Relaxed surfaces of ZrHf2Ca2C3O2 (I4/mmm)

Miller indices refer to the conventional cell with roughly a = 3.3 Å, c = 24.1 Å. A slab's termination, or an adsorbate's site, needn't be the most stable one. Unless it was free, the lattice is the bulk crystal's, which may come from another functional.

A (001) slab (3 C, 2 Ca, 2 Hf, 2 O and 1 Zr atoms), relaxed in RPBE:
10
Lattice="3.3412 0 0 0 3.3412 0 0 0 24.6831" pbc="T T F"
Ca 0 0 7.537
O 1.671 1.671 7.662
C 0 0 10
Hf 1.671 1.671 10.003
Zr 0 0 12.342
C 1.671 1.671 12.342
C 0 0 14.683
Hf 1.671 1.671 14.68
O 1.671 1.671 17.021
Ca 0 0 17.146

A (001) slab with CO added as an adsorbate (13 C, 8 Ca, 8 Hf, 9 O and 4 Zr atoms), relaxed in RPBE with the first 24 atoms held:
42
Lattice="6.6825 0 0 0 6.6825 0 0 0 24.6831" pbc="T T F"
Ca 0 0 6.287
Ca 3.341 0 6.287
Ca 0 3.341 6.287
Ca 3.341 3.341 6.287
O 1.671 1.671 6.412
O 5.012 1.671 6.412
O 1.671 5.012 6.412
O 5.012 5.012 6.412
C 0 0 8.75
C 3.341 0 8.75
C 0 3.341 8.75
C 3.341 3.341 8.75
Hf 1.671 1.671 8.753
Hf 5.012 1.671 8.753
Hf 1.671 5.012 8.753
Hf 5.012 5.012 8.753
Zr 0 0 11.092
Zr 3.341 0 11.092
C 1.671 1.671 11.092
C 5.012 1.671 11.092
Zr 0 3.341 11.092
Zr 3.341 3.341 11.092
C 1.671 5.012 11.092
C 5.012 5.012 11.092
C 0 0 13.431
C 3.341 0 13.432
Hf 1.668 1.668 13.445
Hf 5.014 1.668 13.445
C 0 3.341 13.432
C 3.341 3.341 13.427
Hf 1.668 5.014 13.445
Hf 5.014 5.014 13.445
O 1.677 1.677 15.735
O 5.006 1.677 15.735
O 1.677 5.006 15.735
O 5.006 5.006 15.735
Ca 3.341 0 15.902
Ca 0 3.341 15.902
Ca 3.341 3.341 15.893
Ca 0 0 15.958
C 0 0 18.862
O 0 0 20.017

A (001) slab with CO added as an adsorbate (13 C, 8 Ca, 8 Hf, 9 O and 4 Zr atoms), relaxed in RPBE with the first 24 atoms held:
42
Lattice="6.6825 0 0 0 6.6825 0 0 0 24.6831" pbc="T T F"
Ca 0 0 6.287
Ca 3.341 0 6.287
Ca 0 3.341 6.287
Ca 3.341 3.341 6.287
O 1.671 1.671 6.412
O 5.012 1.671 6.412
O 1.671 5.012 6.412
O 5.012 5.012 6.412
C 0 0 8.75
C 3.341 0 8.75
C 0 3.341 8.75
C 3.341 3.341 8.75
Hf 1.671 1.671 8.753
Hf 5.012 1.671 8.753
Hf 1.671 5.012 8.753
Hf 5.012 5.012 8.753
Zr 0 0 11.092
Zr 3.341 0 11.092
C 1.671 1.671 11.092
C 5.012 1.671 11.092
Zr 0 3.341 11.092
Zr 3.341 3.341 11.092
C 1.671 5.012 11.092
C 5.012 5.012 11.092
C 0.001 0.001 13.434
C 3.341 0.005 13.428
Hf 1.669 1.671 13.442
Hf 5.015 1.671 13.442
C 0.001 3.34 13.434
C 3.341 3.336 13.428
Hf 1.669 5.012 13.446
Hf 5.015 5.012 13.449
O 1.689 5.012 15.712
O 4.998 5.012 15.708
O 1.669 1.671 15.754
O 5.015 1.671 15.756
Ca 3.342 0.003 15.893
Ca 3.342 3.339 15.893
Ca 0 3.351 15.934
Ca 0 6.672 15.934
C 0.337 5.012 18.816
O 0.853 5.012 19.85

A (001) slab with CO added as an adsorbate (13 C, 8 Ca, 8 Hf, 9 O and 4 Zr atoms), relaxed in RPBE with the first 24 atoms held:
42
Lattice="6.6825 0 0 0 6.6825 0 0 0 24.6831" pbc="T T F"
Ca 0 0 6.287
Ca 3.341 0 6.287
Ca 0 3.341 6.287
Ca 3.341 3.341 6.287
O 1.671 1.671 6.412
O 5.012 1.671 6.412
O 1.671 5.012 6.412
O 5.012 5.012 6.412
C 0 0 8.75
C 3.341 0 8.75
C 0 3.341 8.75
C 3.341 3.341 8.75
Hf 1.671 1.671 8.753
Hf 5.012 1.671 8.753
Hf 1.671 5.012 8.753
Hf 5.012 5.012 8.753
Zr 0 0 11.092
Zr 3.341 0 11.092
C 1.671 1.671 11.092
C 5.012 1.671 11.092
Zr 0 3.341 11.092
Zr 3.341 3.341 11.092
C 1.671 5.012 11.092
C 5.012 5.012 11.092
Hf 1.671 1.671 13.443
Hf 5.012 1.671 13.438
C 3.342 3.342 13.433
C 6.681 3.342 13.433
Hf 1.671 5.012 13.438
Hf 5.012 5.012 13.437
C 3.342 6.681 13.433
C 6.681 6.681 13.433
O 1.671 1.671 15.728
O 5.012 1.671 15.757
O 1.671 5.012 15.757
O 5.012 5.012 15.763
Ca 0.001 0.001 15.903
Ca 3.341 0.001 15.903
Ca 0.001 3.341 15.903
Ca 3.341 3.341 15.903
C 1.671 1.671 19.941
O 1.671 1.671 21.089
